Relaxed structures from a DFT study of SiBr2CH3 adsorbed on Si-terminated C54-TiSi2(111)

They can include metastable forms and reference structures, such as a clean host or a free molecule. Learned potentials proposed many of the starting structures, and made any amorphous part.

A slab (Br2CH3Si49Ti24), relaxed in rev-vdW-DF2 with the first 30 atoms held:
79
Lattice="11.8869 0 0 -3.2621 11.4608 0 0 0 25" pbc="T T F"
Si 0.07 2.651 6
Si 6.014 2.651 6
Si 2.945 6.471 6
Si 8.889 6.471 6
Si -0.123 10.292 6
Si 5.82 10.292 6
Si 3.042 1.896 6.934
Si 8.986 1.896 6.934
Si -0.026 5.716 6.934
Si 5.917 5.716 6.934
Si 2.849 9.536 6.934
Si 8.792 9.536 6.934
Ti 5.072 0.384 7.256
Ti 11.016 0.384 7.256
Ti 2.004 4.204 7.256
Ti 7.947 4.204 7.256
Ti -1.065 8.024 7.256
Ti 4.879 8.024 7.256
Ti -0.968 3.448 8.19
Ti 4.975 3.448 8.19
Ti 1.907 7.269 8.19
Ti 7.85 7.269 8.19
Ti -1.162 11.089 8.19
Ti 4.782 11.089 8.19
Si 1.062 1.936 8.512
Si 7.005 1.936 8.512
Si 3.937 5.757 8.512
Si 9.88 5.757 8.512
Si 0.868 9.577 8.512
Si 6.812 9.577 8.512
Si 3.79 8.864 9.439
Si 3.993 1.211 9.458
Si 9.939 1.21 9.457
Si 0.921 5.023 9.457
Si 6.874 5.032 9.458
Si -2.136 8.851 9.457
Si 2.914 3.45 9.729
Si 8.868 3.456 9.738
Si -0.141 7.274 9.734
Si 5.79 7.274 9.736
Si 2.724 11.104 9.727
Si 8.67 11.091 9.735
Si -0.06 2.695 10.543
Si 5.898 2.694 10.54
Si 2.825 6.541 10.537
Si 8.782 6.521 10.529
Si -0.246 10.344 10.538
Si 5.693 10.344 10.548
Ti 1.99 1.183 11.127
Ti 7.933 1.186 11.119
Ti -1.072 5.006 11.145
Ti 4.861 4.99 11.098
Ti 1.794 8.834 11.126
Ti 7.748 8.819 11.118
Ti 4.937 0.445 11.901
Ti 10.862 0.438 11.899
Ti 1.858 4.256 11.902
Ti 7.808 4.271 11.902
Ti -1.197 8.09 11.894
Ti 4.734 8.074 11.943
Si 3.816 2.745 12.248
Si 3.656 10.404 12.222
Si 9.753 2.743 12.266
Si 0.775 6.577 12.255
Si 6.651 6.554 12.271
Si -2.331 10.386 12.27
Si 0.201 2.598 12.905
Si 6.144 2.627 12.902
Si 3.12 6.35 12.885
Si 8.982 6.465 12.89
Si 6.023 10.165 12.93
Si 0.008 10.252 12.897
Si 4.977 7.802 14.53
H 2.687 8.212 15.428
H 3.643 9.722 15.396
Br 5.103 5.692 15.478
Br 6.913 8.816 15.451
C 3.681 8.644 15.622
H 3.933 8.51 16.683

A slab (Br2CH3Si49Ti24), relaxed in rev-vdW-DF2 with the first 30 atoms held:
79
Lattice="11.8869 0 0 -3.2621 11.4608 0 0 0 25" pbc="T T F"
Si 0.07 2.651 6
Si 6.014 2.651 6
Si 2.945 6.471 6
Si 8.889 6.471 6
Si -0.123 10.292 6
Si 5.82 10.292 6
Si 3.042 1.896 6.934
Si 8.986 1.896 6.934
Si -0.026 5.716 6.934
Si 5.917 5.716 6.934
Si 2.849 9.536 6.934
Si 8.792 9.536 6.934
Ti 5.072 0.384 7.256
Ti 11.016 0.384 7.256
Ti 2.004 4.204 7.256
Ti 7.947 4.204 7.256
Ti -1.065 8.024 7.256
Ti 4.879 8.024 7.256
Ti -0.968 3.448 8.19
Ti 4.975 3.448 8.19
Ti 1.907 7.269 8.19
Ti 7.85 7.269 8.19
Ti -1.162 11.089 8.19
Ti 4.782 11.089 8.19
Si 1.062 1.936 8.512
Si 7.005 1.936 8.512
Si 3.937 5.757 8.512
Si 9.88 5.757 8.512
Si 0.868 9.577 8.512
Si 6.812 9.577 8.512
Si 3.984 1.224 9.439
Si 9.944 1.211 9.457
Si 0.925 5.031 9.458
Si 6.871 5.031 9.457
Si -2.147 8.843 9.457
Si 3.805 8.852 9.458
Si 2.918 3.463 9.728
Si 8.864 3.45 9.735
Si -0.154 7.271 9.729
Si 5.799 7.277 9.738
Si 2.721 11.094 9.736
Si 8.677 11.094 9.734
Si -0.053 2.704 10.538
Si 5.888 2.703 10.547
Si 2.829 6.513 10.54
Si 8.758 6.515 10.543
Si 5.714 10.341 10.528
Si -0.244 10.361 10.538
Ti 1.987 1.194 11.125
Ti 7.942 1.178 11.118
Ti -1.079 5.003 11.127
Ti 4.865 5.006 11.12
Ti 1.793 8.811 11.097
Ti 7.747 8.826 11.145
Ti 4.927 0.433 11.944
Ti 10.884 0.449 11.895
Ti 1.868 4.266 11.901
Ti 7.795 4.259 11.899
Ti -1.211 8.077 11.902
Ti 4.739 8.092 11.902
Si 3.846 2.763 12.223
Si 0.748 6.565 12.248
Si 9.749 2.745 12.27
Si 6.685 6.563 12.266
Si -2.291 10.398 12.254
Si 3.582 10.374 12.271
Si 6.212 2.529 12.927
Si 0.202 2.611 12.897
Si 3.075 6.448 12.902
Si 9.02 6.419 12.905
Si 0.055 10.168 12.887
Si 5.913 10.287 12.89
Si 5.181 0.155 14.531
H 2.894 0.587 15.425
H 3.867 2.086 15.407
Br 7.129 1.13 15.455
Br 2.006 9.496 15.469
C 3.892 1.007 15.624
H 4.141 0.861 16.685

A slab (Br2CH3Si49Ti24), relaxed in rev-vdW-DF2 with the first 30 atoms held:
79
Lattice="11.8869 0 0 -3.2621 11.4608 0 0 0 25" pbc="T T F"
Si 0.07 2.651 6
Si 6.014 2.651 6
Si 2.945 6.471 6
Si 8.889 6.471 6
Si -0.123 10.292 6
Si 5.82 10.292 6
Si 3.042 1.896 6.934
Si 8.986 1.896 6.934
Si -0.026 5.716 6.934
Si 5.917 5.716 6.934
Si 2.849 9.536 6.934
Si 8.792 9.536 6.934
Ti 5.072 0.384 7.256
Ti 11.016 0.384 7.256
Ti 2.004 4.204 7.256
Ti 7.947 4.204 7.256
Ti -1.065 8.024 7.256
Ti 4.879 8.024 7.256
Ti -0.968 3.448 8.19
Ti 4.975 3.448 8.19
Ti 1.907 7.269 8.19
Ti 7.85 7.269 8.19
Ti -1.162 11.089 8.19
Ti 4.782 11.089 8.19
Si 1.062 1.936 8.512
Si 7.005 1.936 8.512
Si 3.937 5.757 8.512
Si 9.88 5.757 8.512
Si 0.868 9.577 8.512
Si 6.812 9.577 8.512
Si 0.919 5.044 9.445
Si 3.99 1.215 9.473
Si 9.933 1.211 9.457
Si 6.867 5.033 9.465
Si -2.146 8.854 9.455
Si 3.798 8.856 9.463
Si 2.9 3.462 9.742
Si 8.868 3.458 9.727
Si -0.152 7.278 9.729
Si 5.794 7.28 9.742
Si 2.72 11.107 9.745
Si 8.667 11.101 9.735
Si -0.047 2.706 10.534
Si 5.901 2.697 10.458
Si 2.817 6.52 10.541
Si 8.771 6.526 10.542
Si -0.249 10.35 10.509
Si 5.71 10.354 10.545
Ti 1.995 1.185 11.136
Ti 7.929 1.196 11.142
Ti -1.077 5.007 11.114
Ti 1.788 8.831 11.139
Ti 7.74 8.825 11.13
Ti 4.85 4.978 11.184
Ti 10.86 0.459 11.895
Ti 1.827 4.291 11.881
Ti 7.844 4.309 11.875
Ti -1.23 8.088 11.889
Ti 4.741 8.085 11.904
Ti 4.939 0.45 11.986
Si 3.637 10.38 12.207
Si 9.746 2.758 12.267
Si 0.73 6.583 12.258
Si 6.677 6.566 12.264
Si -2.356 10.398 12.267
Si 3.673 2.707 12.598
Si 6.093 2.746 12.757
Si -0.034 10.22 12.845
Si 0.192 2.617 12.888
Si 3.074 6.432 12.901
Si 9.021 6.446 12.909
Si 5.959 10.239 12.911
Si 3.649 2.324 14.919
Br 5.17 0.529 15.075
H 1.68 0.859 15.265
C 2.135 1.693 15.821
H 1.399 2.505 15.916
Br 4.539 3.992 16.15
H 2.415 1.346 16.827

A slab (Br2CH3Si49Ti24), relaxed in rev-vdW-DF2 with the first 30 atoms held:
79
Lattice="11.8869 0 0 -3.2621 11.4608 0 0 0 25" pbc="T T F"
Si 0.07 2.651 6
Si 6.014 2.651 6
Si 2.945 6.471 6
Si 8.889 6.471 6
Si -0.123 10.292 6
Si 5.82 10.292 6
Si 3.042 1.896 6.934
Si 8.986 1.896 6.934
Si -0.026 5.716 6.934
Si 5.917 5.716 6.934
Si 2.849 9.536 6.934
Si 8.792 9.536 6.934
Ti 5.072 0.384 7.256
Ti 11.016 0.384 7.256
Ti 2.004 4.204 7.256
Ti 7.947 4.204 7.256
Ti -1.065 8.024 7.256
Ti 4.879 8.024 7.256
Ti -0.968 3.448 8.19
Ti 4.975 3.448 8.19
Ti 1.907 7.269 8.19
Ti 7.85 7.269 8.19
Ti -1.162 11.089 8.19
Ti 4.782 11.089 8.19
Si 1.062 1.936 8.512
Si 7.005 1.936 8.512
Si 3.937 5.757 8.512
Si 9.88 5.757 8.512
Si 0.868 9.577 8.512
Si 6.812 9.577 8.512
Si 6.86 5.044 9.441
Si 3.989 1.203 9.457
Si 9.942 1.211 9.458
Si 0.932 5.034 9.456
Si -2.143 8.85 9.456
Si 3.802 8.851 9.46
Si 2.926 3.454 9.737
Si 8.857 3.454 9.73
Si -0.149 7.273 9.734
Si 5.797 7.282 9.731
Si 2.722 11.089 9.733
Si 8.673 11.096 9.736
Si -0.035 2.707 10.532
Si 5.894 2.707 10.522
Si 2.825 6.522 10.541
Si -0.254 10.334 10.543
Si 5.703 10.336 10.543
Si 8.755 6.528 10.551
Ti 1.992 1.183 11.14
Ti 7.929 1.169 11.105
Ti -1.073 5.006 11.12
Ti 4.87 5.006 11.14
Ti 1.799 8.824 11.127
Ti 7.738 8.828 11.115
Ti 4.925 0.442 11.905
Ti 10.878 0.448 11.901
Ti 1.857 4.275 11.892
Ti 7.815 4.252 11.944
Ti -1.224 8.076 11.899
Ti 4.75 8.08 11.902
Si 9.741 2.737 12.237
Si 6.749 6.584 12.248
Si 3.804 2.756 12.265
Si 0.741 6.574 12.269
Si -2.327 10.382 12.268
Si 3.622 10.384 12.255
Si 0.183 2.623 12.895
Si 6.121 2.603 12.862
Si 3.082 6.425 12.901
Si 0.008 10.237 12.904
Si 5.955 10.262 12.905
Si 9.102 6.328 12.96
Si 8.066 3.865 14.507
H 9.454 1.925 15.25
H 7.718 1.511 15.258
Br 9.789 5.291 15.428
C 8.449 2.301 15.494
Br 6.268 4.768 15.651
H 8.398 2.52 16.57

A slab (Br2CH3Si49Ti24), relaxed in rev-vdW-DF2 with the first 30 atoms held:
79
Lattice="11.8869 0 0 -3.2621 11.4608 0 0 0 25" pbc="T T F"
Si 0.07 2.651 6
Si 6.014 2.651 6
Si 2.945 6.471 6
Si 8.889 6.471 6
Si -0.123 10.292 6
Si 5.82 10.292 6
Si 3.042 1.896 6.934
Si 8.986 1.896 6.934
Si -0.026 5.716 6.934
Si 5.917 5.716 6.934
Si 2.849 9.536 6.934
Si 8.792 9.536 6.934
Ti 5.072 0.384 7.256
Ti 11.016 0.384 7.256
Ti 2.004 4.204 7.256
Ti 7.947 4.204 7.256
Ti -1.065 8.024 7.256
Ti 4.879 8.024 7.256
Ti -0.968 3.448 8.19
Ti 4.975 3.448 8.19
Ti 1.907 7.269 8.19
Ti 7.85 7.269 8.19
Ti -1.162 11.089 8.19
Ti 4.782 11.089 8.19
Si 1.062 1.936 8.512
Si 7.005 1.936 8.512
Si 3.937 5.757 8.512
Si 9.88 5.757 8.512
Si 0.868 9.577 8.512
Si 6.812 9.577 8.512
Si 6.855 5.041 9.442
Si 3.99 1.202 9.453
Si 9.944 1.21 9.459
Si 0.931 5.031 9.458
Si -2.14 8.848 9.461
Si 3.799 8.853 9.456
Si 2.926 3.454 9.73
Si 8.856 3.452 9.74
Si -0.145 7.271 9.736
Si 5.795 7.282 9.734
Si 2.723 11.092 9.727
Si 8.675 11.092 9.74
Si -0.035 2.702 10.529
Si 2.82 6.527 10.54
Si 8.769 6.505 10.53
Si -0.253 10.336 10.544
Si 5.704 10.331 10.544
Si 5.884 2.724 10.552
Ti 2.002 1.189 11.144
Ti 7.928 1.176 11.103
Ti -1.065 4.998 11.126
Ti 4.855 5.014 11.107
Ti 1.795 8.826 11.125
Ti 7.743 8.814 11.137
Ti 4.926 0.44 11.894
Ti 10.877 0.445 11.901
Ti 1.881 4.261 11.899
Ti -1.202 8.085 11.899
Ti 4.722 8.096 11.897
Ti 7.796 4.247 11.957
Si 6.658 6.575 12.238
Si 3.619 10.392 12.246
Si 9.735 2.734 12.26
Si 3.896 2.765 12.257
Si 0.746 6.562 12.271
Si -2.322 10.386 12.266
Si 6.242 2.493 12.946
Si 0.19 2.615 12.885
Si 3.091 6.416 12.901
Si 8.999 6.444 12.88
Si 0.013 10.248 12.907
Si 5.944 10.273 12.91
Si 8.07 4.005 14.542
Br 7.316 1.878 15.408
H 10.32 3.378 15.411
H 10.099 5.151 15.433
C 9.605 4.186 15.628
Br 6.553 5.389 15.608
H 9.322 4.141 16.689
